Relaxed point defects in Y3PdNi2Tl3 (P-62m)

Each is one defect in a periodic cell, named by the atoms that it adds and removes. Nearby atoms may have rearranged, and its site needn't be the most stable one. Unless it was free, the lattice is the bulk crystal's, which may come from another functional.

One interstitial H atom (HNi4Pd2Tl6Y6), relaxed in r2SCAN with the lattice free:
19
Lattice="0 0 -7.6692 -3.7865 -6.5584 0 -3.7865 6.5584 0" pbc="T T T"
H -3.794 -2.297 -7.637
Y -4.529 -0.08 -7.637
Y -1.559 2.516 -7.637
Y -5.292 3.79 -7.637
Pd -3.794 6.448 -7.637
Ni -3.794 -2.297 -5.882
Tl -2.076 -0.099 -5.711
Tl -6.535 1.675 -5.711
Ni -3.794 2.076 -5.677
Tl -2.769 4.65 -5.711
Y -1.585 -2.742 -3.803
Y -4.512 -0.162 -3.803
Y -1.496 2.572 -3.803
Pd -3.794 6.448 -3.803
Tl -2.076 -0.099 -1.894
Tl -6.535 1.675 -1.894
Ni -3.794 2.076 -1.928
Tl -2.769 4.65 -1.894
Ni -3.794 -2.297 -1.723
